Relaxed structures: P-4m2 AlInP2(100) [zincblende (110)] on P21/c Ag2SiS3(001)

6 cells of AlInP2(100) on 3 of Ag2SiS3(001), with [011] along [010]; the film is strained by +0.7% and −4.9% in the plane and +1.9% along its normal. The learned potential PET-MAD placed the film on the substrate, for up to three pairs of terminations. DFT then relaxed up to 6 Å on each side of the interface, with the rest of the substrate held and the rest of the film rigid, and the same atoms of each slab alone.

The strained slab of P-4m2 AlInP2(100) [zincblende (110)] alone (30 Al, 30 In and 60 P atoms), relaxed in r2SCAN+rVV10:
120
Lattice="0 6.6115 0 -19.7625 0 0 0 0 32" pbc="T T F"
P -14.153 0.4 6.607
P -4.272 0.4 6.607
P -17.447 2.604 6.607
P -7.566 2.605 6.607
P -10.86 4.808 6.607
P -0.978 4.808 6.607
In -11.751 0.42 7.171
In -1.87 0.42 7.171
In -15.045 2.624 7.171
In -5.163 2.624 7.171
In -18.339 4.827 7.171
In -8.458 4.828 7.171
Al -18.053 1.804 8.749
Al -8.172 1.805 8.749
Al -11.466 4.008 8.749
Al -1.585 4.008 8.749
Al -14.759 6.212 8.749
Al -4.878 6.212 8.749
P -10.554 1.852 8.816
P -0.673 1.852 8.817
P -13.848 4.055 8.816
P -3.967 4.056 8.816
P -17.141 6.259 8.816
P -7.26 6.259 8.816
P -14.041 0.55 10.835
P -4.16 0.551 10.836
P -17.335 2.754 10.836
P -7.454 2.754 10.835
P -10.748 4.958 10.836
P -0.866 4.958 10.836
In -11.521 0.723 10.871
In -1.64 0.722 10.872
In -14.815 2.926 10.871
In -4.933 2.926 10.871
In -18.108 5.13 10.871
In -8.227 5.13 10.871
Al -18.057 1.805 12.888
Al -8.176 1.805 12.888
P -10.551 1.862 12.888
P -0.67 1.862 12.888
Al -11.47 4.009 12.888
Al -1.588 4.009 12.888
P -13.845 4.066 12.888
P -3.964 4.066 12.888
Al -14.763 6.213 12.888
Al -4.882 6.213 12.888
P -17.139 6.27 12.888
P -7.258 6.27 12.888
P -14.025 0.574 14.925
P -4.144 0.574 14.925
In -11.508 0.735 14.927
In -1.627 0.735 14.927
P -17.319 2.778 14.925
P -7.437 2.778 14.925
In -14.801 2.939 14.927
In -4.92 2.939 14.927
P -10.731 4.982 14.925
P -0.85 4.982 14.925
In -18.095 5.143 14.927
In -8.214 5.143 14.927
Al -18.057 1.805 16.964
Al -8.176 1.805 16.964
P -10.551 1.862 16.964
P -0.67 1.862 16.964
Al -11.47 4.009 16.964
Al -1.588 4.009 16.964
P -13.845 4.066 16.964
P -3.964 4.066 16.964
Al -14.763 6.213 16.964
Al -4.882 6.213 16.964
P -17.139 6.27 16.964
P -7.258 6.27 16.964
P -14.025 0.574 19.001
P -4.144 0.574 19.001
In -11.508 0.735 19.002
In -1.627 0.735 19.002
P -17.319 2.778 19.001
P -7.437 2.778 19.001
In -14.801 2.939 19.002
In -4.92 2.939 19.002
P -10.731 4.982 19.001
P -0.85 4.982 19.001
In -18.095 5.143 19.002
In -8.214 5.143 19.002
Al -18.074 1.795 21.007
Al -8.193 1.795 21.007
Al -11.486 3.999 21.007
Al -1.605 3.999 21.007
Al -14.78 6.203 21.007
Al -4.899 6.203 21.007
P -10.572 1.845 21.07
P -0.69 1.845 21.07
P -13.865 4.048 21.07
P -3.984 4.048 21.07
P -17.159 6.252 21.07
P -7.278 6.252 21.07
P -14.006 0.588 23.015
P -4.125 0.588 23.015
P -17.3 2.792 23.015
P -7.418 2.792 23.015
P -10.712 4.996 23.015
P -0.831 4.996 23.015
In -11.483 0.748 23.198
In -1.602 0.748 23.198
In -14.777 2.952 23.198
In -4.896 2.952 23.198
In -18.071 5.156 23.198
In -8.189 5.156 23.198
Al -18.285 1.512 24.699
Al -8.404 1.512 24.699
Al -11.697 3.716 24.699
Al -1.816 3.716 24.699
Al -14.991 5.92 24.699
Al -5.11 5.92 24.699
P -10.628 1.772 25.387
P -0.747 1.772 25.387
P -13.922 3.976 25.387
P -4.041 3.976 25.387
P -17.216 6.18 25.387
P -7.334 6.18 25.387
